Relaxed surfaces of Th2Co2In (P4/mbm)

Miller indices refer to the conventional cell with roughly a = 7.5 Å, c = 3.7 Å. A slab's termination, or an adsorbate's site, needn't be the most stable one. Unless it was free, the lattice is the bulk crystal's, which may come from another functional.

A (201) slab with N added as an adsorbate (12 Co, 6 In, 1 N and 12 Th atoms), relaxed in RPBE with the first 16 atoms held:
31
Lattice="7.6248 0 0 0 10.6447 0 0 0 22.3244" pbc="T T F"
Th 4.987 0.472 6.932
Th 6.45 5.794 6.932
Co 4.856 3.505 7.134
Co 6.581 8.828 7.134
In 7.593 2.599 7.19
In 3.844 7.921 7.19
Th 2.608 4.793 7.688
Th 1.204 10.115 7.688
Co 2.963 1.706 7.842
Co 0.849 7.029 7.842
Co 6.666 0.507 9.101
Co 4.771 5.829 9.101
Th 5.172 2.961 9.612
Th 6.265 8.284 9.612
In 0 5.183 9.912
In 3.812 10.505 9.912
Th 1.368 2.087 10.158
Th 2.463 7.383 10.266
Co 1.018 9.81 10.541
Co 2.803 4.418 10.711
Co 6.508 3.431 11.964
Th 5.12 5.651 12.106
Co 4.73 8.13 12.074
Th 6.533 0.45 12.258
In 7.574 7.933 12.647
Co 1.287 2.434 12.716
In 3.934 2.565 12.692
Co 2.549 7.051 12.92
Th 1.321 4.939 12.996
Th 2.468 10.13 12.964
N 0.758 0.755 13.438

A (201) slab with N added as an adsorbate (12 Co, 6 In, 1 N and 12 Th atoms), relaxed in RPBE with the first 16 atoms held:
31
Lattice="7.6248 0 0 0 10.6447 0 0 0 22.3244" pbc="T T F"
Th 4.987 0.472 6.932
Th 6.45 5.794 6.932
Co 4.856 3.505 7.134
Co 6.581 8.828 7.134
In 7.593 2.599 7.19
In 3.844 7.921 7.19
Th 2.608 4.793 7.688
Th 1.204 10.115 7.688
Co 2.963 1.706 7.842
Co 0.849 7.029 7.842
Co 6.666 0.507 9.101
Co 4.771 5.829 9.101
Th 5.172 2.961 9.612
Th 6.265 8.284 9.612
In 0 5.183 9.912
In 3.812 10.505 9.912
Th 1.382 2.088 10.192
Th 2.439 7.388 10.206
Co 1.074 9.914 10.65
Co 2.695 4.518 10.699
Co 6.346 3.334 11.95
Co 4.965 8.367 12.033
Th 6.555 0.304 12.108
Th 4.992 5.621 12.092
N 0.256 2.23 12.574
Co 2.676 6.991 12.662
In 0.026 7.715 12.668
In 3.964 2.467 12.766
Co 1.78 1.129 12.931
Th 1.147 4.342 12.956
Th 2.772 9.692 12.99

A (201) slab (12 Co, 6 In and 12 Th atoms), relaxed in RPBE with the first 16 atoms held:
30
Lattice="7.6248 0 0 0 10.6447 0 0 0 22.3244" pbc="T T F"
Th 4.987 0.472 6.932
Th 6.45 5.794 6.932
Co 4.856 3.505 7.134
Co 6.581 8.828 7.134
In 7.593 2.599 7.19
In 3.844 7.921 7.19
Th 2.608 4.793 7.688
Th 1.204 10.115 7.688
Co 2.963 1.706 7.842
Co 0.849 7.029 7.842
Co 6.666 0.507 9.101
Co 4.771 5.829 9.101
Th 5.172 2.961 9.612
Th 6.265 8.284 9.612
In 0 5.183 9.912
In 3.812 10.505 9.912
Th 1.354 2.078 10.211
Th 2.457 7.401 10.211
Co 2.865 4.533 10.727
Co 0.945 9.854 10.727
Co 6.8 3.334 11.985
Co 4.637 8.66 11.983
Th 6.414 0.241 12.148
Th 5.02 5.565 12.146
In 3.774 2.44 12.629
In 0.037 7.763 12.63
Co 1.028 1.527 12.693
Co 2.786 6.851 12.694
Th 1.18 4.577 12.892
Th 2.631 9.901 12.893
